Relaxed point defects in Pd6B (C2/c)

Each is one defect in a periodic cell, named by the atoms that it adds and removes. Nearby atoms may have rearranged, and its site needn't be the most stable one. Unless it was free, the lattice is the bulk crystal's, which may come from another functional.

One interstitial Cu atom (B10CuPd60), relaxed in r2SCAN with the lattice free:
71
Lattice="-0.0004 -8.5889 0.0004 -0.8585 12.8839 -9.3698 11.5712 0.0011 -9.3459" pbc="T T T"
Cu 10.302 6.384 -16.382
B 10.296 9.246 -16.39
Pd 9.455 2.161 -15.203
Pd 6.974 6.496 -15.212
Pd 6.953 9.342 -15.191
Pd 6.892 12.131 -15.215
Pd 9.309 4.799 -14.983
Pd 9.331 8.036 -15.009
Pd 10.325 -2.175 -12.95
Pd 10.342 0.785 -12.853
Pd 7.833 2.17 -12.932
Pd 5.282 3.612 -12.911
Pd 5.332 6.45 -12.915
Pd 7.707 7.918 -12.855
Pd 5.328 9.386 -12.903
Pd 10.294 3.557 -12.824
Pd 7.77 5.111 -12.842
B 9.455 -0.729 -11.768
B 6.954 3.602 -11.718
B 4.51 7.921 -11.716
B 2.068 12.191 -11.714
Pd 11.107 -3.509 -10.558
Pd 11.156 -0.738 -10.585
Pd 8.616 0.743 -10.576
Pd 8.664 3.645 -10.562
Pd 1.251 5.11 -10.588
Pd 1.313 7.917 -10.577
Pd 11.125 -6.472 -10.462
Pd 8.636 -2.139 -10.496
Pd 6.18 -0.697 -10.499
Pd 6.17 2.134 -10.519
Pd 3.739 3.611 -10.522
Pd 6.141 5.074 -10.513
Pd 3.688 6.45 -10.517
Pd 3.692 9.386 -10.53
Pd 1.188 10.758 -10.5
Pd 9.244 -6.396 -8.383
Pd -0.292 4.8 -8.449
Pd -0.316 8.032 -8.426
Pd 6.961 -4.981 -8.238
Pd 9.469 -3.588 -8.212
Pd 7.036 -2.102 -8.224
Pd 4.531 -0.731 -8.215
Pd 9.543 -0.698 -8.214
Pd 6.935 0.696 -8.224
Pd 2.065 0.751 -8.241
Pd 4.569 2.2 -8.235
Pd 2.127 3.541 -8.219
Pd 4.474 5.046 -8.235
Pd 2.047 6.495 -8.219
Pd -0.434 10.749 -8.23
B 8.632 -7.88 -7.026
B 6.14 -3.537 -7.032
B 3.738 0.76 -7.033
B 1.247 5.002 -7.037
Pd 0.409 0.704 -5.852
Pd 5.348 -5.027 -5.848
Pd 2.946 -3.601 -5.84
Pd 5.311 -2.095 -5.828
Pd 2.921 -0.685 -5.825
Pd 5.405 0.751 -5.829
Pd 2.842 2.192 -5.84
Pd 0.335 3.597 -5.849
Pd 0.648 6.486 -5.674
Pd 3.7 -4.993 -3.564
Pd 1.242 2.155 -3.568
Pd 3.738 -7.81 -3.549
Pd 1.265 -3.553 -3.484
Pd 3.708 -2.161 -3.545
Pd 1.216 -0.648 -3.498
B 0.424 -5.025 -2.294
